Relaxed structures from a DFT study of gaseous HfF; name: hafnium monofluoride

They can include metastable forms and fragments. An ion may have rearranged or come apart. Learned potentials proposed many of the starting structures.

The neutral form of HfF (1 F and 1 Hf atoms, doublet), relaxed in ωB97X-D3(BJ):
2
pbc="F F F"
Hf -0.002 -0.332 -0.877
F 0.002 0.332 0.877

The cation of HfF (1 F and 1 Hf atoms, charge +1, singlet), relaxed in ωB97X-D3(BJ):
2
pbc="F F F"
Hf -0.003 -0.343 -0.838
F 0.003 0.343 0.838

The anion of HfF (1 F and 1 Hf atoms, charge -1, triplet), relaxed in ωB97X-D3(BJ):
2
pbc="F F F"
Hf -0.008 -0.332 -0.908
F 0.008 0.332 0.908
